Relaxed surfaces of AlGa2Ni3 (P-3m1)

Miller indices refer to the conventional cell with roughly a = 4.1 Å, c = 5.0 Å. A slab's termination, or an adsorbate's site, needn't be the most stable one. Unless it was free, the lattice is the bulk crystal's, which may come from another functional.

A (01-12) slab (5 Al, 10 Ga and 15 Ni atoms), relaxed in r2SCAN:
30
Lattice="4.0607 0 0 0 8.6158 0 0 0 22.1514" pbc="T T F"
Ga 2.03 2.886 6.841
Al 2.03 5.743 6.946
Ga 2.03 8.604 6.905
Ni 0 1.446 7.107
Ni 0 4.275 7.135
Ni 0 7.2 7.108
Al 0 0.007 9.029
Ga 0 5.759 9.011
Ni 2.03 1.441 9.061
Ga 0 2.848 9.065
Ni 2.03 4.303 9.075
Ni 2.03 7.177 9.09
Ga 2.03 0.017 11.053
Ni 0 1.422 11.097
Al 2.03 2.871 11.076
Ni 0 4.319 11.054
Ga 2.03 5.724 11.099
Ni 0 7.179 11.076
Ni 2.03 1.438 13.076
Ga 0 2.894 13.087
Ni 2.03 4.3 13.091
Al 0 5.734 13.122
Ni 2.03 7.18 13.061
Ga 0 8.598 13.14
Ni 0 1.466 15.016
Ni 0 4.295 15.045
Ni 0 7.157 15.043
Ga 2.03 5.754 15.246
Al 2.03 8.614 15.206
Ga 2.03 2.855 15.31

A (01-12) slab with H added as an adsorbate (10 Al, 20 Ga, 1 H and 30 Ni atoms), relaxed in r2SCAN with the first 36 atoms held:
61
Lattice="8.1213 0 0 0 8.6158 0 0 0 22.1514" pbc="T T F"
Ga 2.03 2.886 5.591
Ga 6.091 2.886 5.591
Al 2.03 5.743 5.696
Al 6.091 5.743 5.696
Ga 2.03 8.604 5.655
Ga 6.091 8.604 5.655
Ni 0 1.446 5.857
Ni 4.061 1.446 5.857
Ni 0 4.275 5.885
Ni 4.061 4.275 5.885
Ni 0 7.2 5.858
Ni 4.061 7.2 5.858
Al 0 0.007 7.779
Al 4.061 0.007 7.779
Ni 2.03 1.441 7.811
Ni 6.091 1.441 7.811
Ga 0 2.848 7.815
Ga 4.061 2.848 7.815
Ni 2.03 4.303 7.825
Ni 6.091 4.303 7.825
Ga 0 5.759 7.761
Ga 4.061 5.759 7.761
Ni 2.03 7.177 7.84
Ni 6.091 7.177 7.84
Ga 2.03 0.017 9.803
Ga 6.091 0.017 9.803
Ni 0 1.422 9.847
Ni 4.061 1.422 9.847
Al 2.03 2.871 9.826
Al 6.091 2.871 9.826
Ni 0 4.319 9.804
Ni 4.061 4.319 9.804
Ga 2.03 5.724 9.849
Ga 6.091 5.724 9.849
Ni 0 7.179 9.826
Ni 4.061 7.179 9.826
Ni 2.029 1.431 11.847
Ga 4.064 2.901 11.831
Ni 2.025 4.303 11.839
Ni 6.105 4.303 11.841
Ni 2.028 7.185 11.835
Ni 6.104 7.179 11.839
Ga 0.003 8.601 11.846
Ni 6.103 1.437 11.851
Ga 0.004 2.882 11.868
Al 0.005 5.74 11.902
Al 4.064 5.727 11.864
Ga 4.068 8.598 11.88
Ni 8.118 1.37 13.818
Ni 4.059 1.495 13.764
Ni 0.005 4.29 13.815
Ni 4.069 4.299 13.793
Ni 4.06 7.124 13.792
Ni 8.116 7.255 13.835
Al 2.109 -0.001 13.936
Al 6.017 -0.001 13.939
Ga 2.024 5.745 14
Ga 6.106 5.748 14.008
Ga 2.028 2.866 14.057
Ga 6.103 2.86 14.066
H 0.292 0.017 14.769

A (01-12) slab with H added as an adsorbate (10 Al, 20 Ga, 1 H and 30 Ni atoms), relaxed in r2SCAN with the first 36 atoms held:
61
Lattice="8.1213 0 0 0 8.6158 0 0 0 22.1514" pbc="T T F"
Ga 2.03 2.886 5.591
Ga 6.091 2.886 5.591
Al 2.03 5.743 5.696
Al 6.091 5.743 5.696
Ga 2.03 8.604 5.655
Ga 6.091 8.604 5.655
Ni 0 1.446 5.857
Ni 4.061 1.446 5.857
Ni 0 4.275 5.885
Ni 4.061 4.275 5.885
Ni 0 7.2 5.858
Ni 4.061 7.2 5.858
Al 0 0.007 7.779
Al 4.061 0.007 7.779
Ni 2.03 1.441 7.811
Ni 6.091 1.441 7.811
Ga 0 2.848 7.815
Ga 4.061 2.848 7.815
Ni 2.03 4.303 7.825
Ni 6.091 4.303 7.825
Ga 0 5.759 7.761
Ga 4.061 5.759 7.761
Ni 2.03 7.177 7.84
Ni 6.091 7.177 7.84
Ga 2.03 0.017 9.803
Ga 6.091 0.017 9.803
Ni 0 1.422 9.847
Ni 4.061 1.422 9.847
Al 2.03 2.871 9.826
Al 6.091 2.871 9.826
Ni 0 4.319 9.804
Ni 4.061 4.319 9.804
Ga 2.03 5.724 9.849
Ga 6.091 5.724 9.849
Ni 0 7.179 9.826
Ni 4.061 7.179 9.826
Ni 2.019 1.436 11.828
Ni 6.109 1.435 11.828
Ga 4.063 2.883 11.83
Al 0.001 5.73 11.839
Ni 2.027 7.171 11.834
Ni 6.1 7.176 11.838
Ga 0.003 2.906 11.857
Ni 2.032 4.307 11.862
Ni 6.095 4.302 11.865
Al 4.066 5.735 11.861
Ga 0.004 8.587 11.933
Ga 4.063 8.61 11.876
Ni 0.005 1.494 13.781
Ni 4.065 1.459 13.767
Ni 4.063 4.258 13.79
Ni 8.116 4.382 13.846
Ni 8.119 7.042 13.846
Ni 4.064 7.207 13.789
Al 2.016 0.01 13.959
Al 6.113 0.01 13.964
Ga 2.131 5.753 13.965
Ga 6.004 5.752 13.969
Ga 6.099 2.849 14.075
Ga 2.029 2.85 14.071
H 0.184 5.715 14.818

A (11-20) slab (5 Al, 10 Ga and 15 Ni atoms), relaxed in r2SCAN:
30
Lattice="4.9764 0 0 0 7.0333 0 0 0 22.1013" pbc="T T F"
Ga 3.335 1.194 6.848
Ga 1.641 5.84 6.848
Al 0 3.517 6.931
Ni 0.84 1.147 7.076
Ni 2.488 3.517 7.119
Ni 4.136 5.887 7.076
Al 0 0 9.005
Ga 1.63 2.333 9.013
Ga 3.346 4.701 9.013
Ni 2.488 0 9.051
Ni 4.129 2.344 9.052
Ni 0.847 4.69 9.052
Ni 0.842 1.178 11.051
Ga 3.345 1.167 11.051
Al 0 3.517 11.051
Ni 2.488 3.517 11.051
Ga 1.632 5.866 11.051
Ni 4.134 5.856 11.051
Ni 4.129 2.344 13.049
Ni 0.847 4.69 13.049
Al 0 0 13.096
Ni 2.488 0 13.05
Ga 1.63 2.333 13.089
Ga 3.346 4.701 13.089
Ni 0.84 1.147 15.025
Ni 2.488 3.517 14.983
Ni 4.136 5.887 15.025
Al 0 3.517 15.171
Ga 3.335 1.194 15.253
Ga 1.641 5.84 15.253

A (11-20) slab with H added as an adsorbate (10 Al, 20 Ga, 1 H and 30 Ni atoms), relaxed in r2SCAN with the first 36 atoms held:
61
Lattice="4.9764 7.0333 0 -4.9764 7.0333 0 0 0 22.1013" pbc="T T F"
Ga -3.335 5.84 5.598
Ga 1.641 5.84 5.598
Ga -1.641 8.227 5.598
Ga 3.335 8.227 5.598
Al 0 3.517 5.681
Al 0 10.55 5.681
Ni -0.84 5.887 5.826
Ni 4.136 5.887 5.826
Ni -4.136 8.18 5.826
Ni 0.84 8.18 5.826
Ni -2.488 3.517 5.869
Ni 2.488 3.517 5.869
Al 0 0 7.755
Ni -0.847 2.344 7.802
Ga 1.63 2.333 7.763
Ga -1.63 4.701 7.763
Ni 0.847 4.69 7.802
Ni -2.488 7.033 7.801
Al 0 7.033 7.755
Ni 2.488 7.033 7.801
Ni -0.847 9.377 7.802
Ga 1.63 9.366 7.763
Ga -1.63 11.734 7.763
Ni 0.847 11.723 7.802
Ni -2.488 3.517 9.801
Al 0 3.517 9.801
Ni 2.488 3.517 9.801
Ga -3.345 5.866 9.801
Ni -0.842 5.856 9.801
Ga 1.632 5.866 9.801
Ni 4.134 5.856 9.801
Ni -4.134 8.211 9.801
Ga -1.632 8.201 9.801
Ni 0.842 8.211 9.801
Ga 3.345 8.201 9.801
Al 0 10.55 9.801
Ni -0.837 2.354 11.814
Ga -1.624 4.694 11.801
Ni 0.84 4.681 11.808
Ni -2.484 7.013 11.828
Ni 2.483 7.029 11.802
Al 4.967 7.033 11.837
Ga -3.324 9.353 11.825
Ni -0.833 9.374 11.806
Ga -1.622 11.73 11.829
Ni 0.87 11.713 11.816
Al -0.002 7.024 11.868
Ga 1.645 9.368 11.871
Ni -2.469 10.546 13.725
Ni -2.446 3.598 13.783
Ni -0.904 5.826 13.817
Ni 4.106 5.88 13.77
Ni -4.142 8.194 13.767
Ni 0.844 8.167 13.793
Al 0.064 3.484 13.893
Al 0.009 10.543 13.925
Ga 1.632 5.832 14.001
Ga -3.415 5.885 13.971
Ga -1.634 8.219 14.015
Ga 3.33 8.224 13.994
H -1.342 4.456 14.735

A (11-20) slab with H added as an adsorbate (10 Al, 20 Ga, 1 H and 30 Ni atoms), relaxed in r2SCAN with the first 36 atoms held:
61
Lattice="4.9764 7.0333 0 -4.9764 7.0333 0 0 0 22.1013" pbc="T T F"
Ga -3.335 5.84 5.598
Ga 1.641 5.84 5.598
Ga -1.641 8.227 5.598
Ga 3.335 8.227 5.598
Al 0 3.517 5.681
Al 0 10.55 5.681
Ni -0.84 5.887 5.826
Ni 4.136 5.887 5.826
Ni -4.136 8.18 5.826
Ni 0.84 8.18 5.826
Ni -2.488 3.517 5.869
Ni 2.488 3.517 5.869
Al 0 0 7.755
Ni -0.847 2.344 7.802
Ga 1.63 2.333 7.763
Ga -1.63 4.701 7.763
Ni 0.847 4.69 7.802
Ni -2.488 7.033 7.801
Al 0 7.033 7.755
Ni 2.488 7.033 7.801
Ni -0.847 9.377 7.802
Ga 1.63 9.366 7.763
Ga -1.63 11.734 7.763
Ni 0.847 11.723 7.802
Ni -2.488 3.517 9.801
Al 0 3.517 9.801
Ni 2.488 3.517 9.801
Ga -3.345 5.866 9.801
Ni -0.842 5.856 9.801
Ga 1.632 5.866 9.801
Ni 4.134 5.856 9.801
Ni -4.134 8.211 9.801
Ga -1.632 8.201 9.801
Ni 0.842 8.211 9.801
Ga 3.345 8.201 9.801
Al 0 10.55 9.801
Al 0 0 11.811
Ni -0.846 2.331 11.82
Ga -1.611 4.691 11.826
Ni 0.856 4.692 11.81
Ni -2.498 7.031 11.814
Al 0.001 7.034 11.833
Ni 2.5 7.03 11.814
Ni -0.855 9.377 11.806
Ga 1.614 9.371 11.83
Ni 0.85 11.737 11.818
Ga 1.624 2.327 11.861
Ga -1.623 11.739 11.861
Ni -2.489 3.519 13.726
Ni -2.487 10.55 13.745
Ni -0.807 5.893 13.769
Ni 4.185 5.958 13.816
Ni -4.2 8.118 13.814
Ni 0.806 8.174 13.771
Al 0.005 3.515 13.921
Al -0.005 10.551 13.917
Ga -3.248 5.801 13.965
Ga 1.656 5.841 14.02
Ga -1.658 8.227 14.014
Ga 3.253 8.264 13.968
H -4.837 6.931 14.792

A (11-20) slab with H added as an adsorbate (10 Al, 20 Ga, 1 H and 30 Ni atoms), relaxed in r2SCAN with the first 36 atoms held:
61
Lattice="4.9764 7.0333 0 -4.9764 7.0333 0 0 0 22.1013" pbc="T T F"
Ga -3.335 5.84 5.598
Ga 1.641 5.84 5.598
Ga -1.641 8.227 5.598
Ga 3.335 8.227 5.598
Al 0 3.517 5.681
Al 0 10.55 5.681
Ni -0.84 5.887 5.826
Ni 4.136 5.887 5.826
Ni -4.136 8.18 5.826
Ni 0.84 8.18 5.826
Ni -2.488 3.517 5.869
Ni 2.488 3.517 5.869
Al 0 0 7.755
Ni -0.847 2.344 7.802
Ga 1.63 2.333 7.763
Ga -1.63 4.701 7.763
Ni 0.847 4.69 7.802
Ni -2.488 7.033 7.801
Al 0 7.033 7.755
Ni 2.488 7.033 7.801
Ni -0.847 9.377 7.802
Ga 1.63 9.366 7.763
Ga -1.63 11.734 7.763
Ni 0.847 11.723 7.802
Ni -2.488 3.517 9.801
Al 0 3.517 9.801
Ni 2.488 3.517 9.801
Ga -3.345 5.866 9.801
Ni -0.842 5.856 9.801
Ga 1.632 5.866 9.801
Ni 4.134 5.856 9.801
Ni -4.134 8.211 9.801
Ga -1.632 8.201 9.801
Ni 0.842 8.211 9.801
Ga 3.345 8.201 9.801
Al 0 10.55 9.801
Al 0 0 11.827
Ni -0.845 2.338 11.804
Ga 1.632 2.335 11.845
Ga -1.629 4.694 11.835
Ni 0.865 4.678 11.828
Ni -2.488 7.025 11.806
Al 0 7.033 11.834
Ni 2.488 7.041 11.806
Ni -0.865 9.389 11.828
Ga 1.629 9.373 11.835
Ga -1.632 11.732 11.845
Ni 0.845 11.728 11.804
Ni -2.488 3.517 13.739
Ni 2.488 3.517 13.825
Ni -0.836 5.874 13.769
Ni 4.151 5.915 13.755
Ni -4.151 8.151 13.755
Ni 0.836 8.193 13.769
Al -0.005 3.509 13.917
Al 0.005 10.558 13.917
Ga -3.331 5.832 14.025
Ga 1.636 5.864 13.977
Ga -1.636 8.202 13.977
Ga 3.331 8.235 14.025
H 2.488 3.517 15.293
